Relaxed point defects in Ti7Sn3O20 (Cmmm)

Each is one defect in a periodic cell, named by the atoms that it adds and removes. Nearby atoms may have rearranged, and its site needn't be the most stable one. Unless it was free, the lattice is the bulk crystal's, which may come from another functional.

As in place of one Ti atom (AsO80Sn12Ti27, charge -1), relaxed in HSE06:
120
Lattice="6.5727 -6.5723 0 -6.5727 -6.5723 0 0 0 -15.1533" pbc="T T T"
O -0.002 -11.924 -13.718
As -0.002 -9.855 -13.67
O -3.266 -8.555 -13.713
O 3.265 -8.556 -13.713
O -0.002 -7.8 -13.718
Ti -3.287 -6.573 -13.683
Ti 3.286 -6.574 -13.683
O 0 -5.241 -13.709
O -3.308 -4.591 -13.713
O 3.307 -4.592 -13.713
Ti 0.001 -3.284 -13.709
O 0 -1.335 -13.708
O -4.515 -6.586 -12.141
O -2.058 -6.56 -12.142
O 2.057 -6.561 -12.141
O 4.514 -6.587 -12.141
Sn -0.001 -6.534 -12.115
Sn -3.267 -3.287 -12.114
O -1.231 -3.288 -12.136
O 1.232 -3.288 -12.136
Sn 3.269 -3.287 -12.114
Sn -0.001 -0.042 -12.114
O -1.263 -9.858 -12.03
O 1.267 -9.858 -12.02
Ti 0.002 -9.857 -10.645
Ti -3.286 -6.573 -10.632
Ti 3.286 -6.574 -10.632
Ti 0.001 -3.287 -10.628
O -0.001 -11.855 -10.546
O -3.295 -8.54 -10.54
O 3.296 -8.539 -10.539
O -0.001 -7.863 -10.545
O 0 -5.249 -10.536
O -3.277 -4.607 -10.539
O 3.279 -4.607 -10.54
O 0 -1.326 -10.536
O -4.599 -6.568 -9.152
O -1.974 -6.579 -9.152
O 1.974 -6.578 -9.152
O 4.598 -6.568 -9.152
O -1.314 -3.287 -9.154
O 1.315 -3.288 -9.154
Ti -0.001 -13.13 -9.086
Ti -3.268 -9.86 -9.08
O -1.323 -9.859 -9.117
O 1.323 -9.859 -9.117
Ti 3.27 -9.86 -9.08
Ti 0 -6.585 -9.084
O 0 -11.919 -7.57
Sn 0 -9.859 -7.566
O -3.294 -8.626 -7.569
O 3.294 -8.626 -7.569
O 0 -7.8 -7.57
Sn -3.286 -6.573 -7.574
Sn 3.286 -6.573 -7.574
O 0 -5.34 -7.572
O -3.278 -4.52 -7.569
O 3.279 -4.52 -7.569
Sn 0 -3.287 -7.579
O 0 -1.234 -7.572
Ti 0 -6.573 -6.07
Ti -3.288 -3.287 -6.07
Ti 3.286 -3.287 -6.07
Ti -0.001 -0.003 -6.072
O -1.318 -9.859 -5.996
O 1.319 -9.86 -5.996
O -4.599 -6.572 -5.994
O -1.973 -6.575 -5.994
O 1.974 -6.575 -5.995
O 4.599 -6.572 -5.994
O -1.311 -3.287 -5.995
O 1.312 -3.287 -5.995
O 0 -11.837 -4.605
O -3.293 -8.542 -4.606
O 3.293 -8.542 -4.606
O 0 -7.882 -4.606
O 0 -5.255 -4.605
O -3.28 -4.605 -4.606
O 3.28 -4.605 -4.606
O 0 -1.319 -4.605
Ti -0.002 -9.861 -4.51
Ti -3.287 -6.573 -4.517
Ti 3.286 -6.573 -4.517
Ti -0.001 -3.288 -4.522
O -1.24 -9.859 -3.048
O 1.241 -9.86 -3.048
O -4.518 -6.569 -3.016
O -2.055 -6.577 -3.016
Sn 0 -6.562 -3.035
O 2.055 -6.577 -3.016
O 4.518 -6.569 -3.016
Sn -3.283 -3.287 -3.038
O -1.233 -3.287 -3.021
O 1.233 -3.287 -3.021
Sn 3.284 -3.287 -3.038
Sn 0 -0.013 -3.035
O -0.001 -11.853 -1.452
Ti 0.003 -9.855 -1.48
O -3.303 -8.545 -1.454
O 3.306 -8.545 -1.455
O -0.001 -7.865 -1.452
Ti -3.286 -6.573 -1.474
Ti 3.287 -6.574 -1.473
O 0 -5.253 -1.451
O -3.267 -4.602 -1.455
O 3.27 -4.601 -1.454
Ti 0.001 -3.284 -1.474
O 0 -1.322 -1.452
O -1.313 -9.858 -0.121
O 1.318 -9.858 -0.132
Ti 0 -13.128 -0.007
Ti -3.257 -9.86 -0.012
Ti 3.26 -9.86 -0.012
O -4.554 -6.576 -0.004
O -2.019 -6.57 -0.004
Ti 0 -6.581 -0.006
O 2.018 -6.57 -0.004
O 4.554 -6.577 -0.004
O -1.274 -3.287 -0.008
O 1.274 -3.287 -0.008
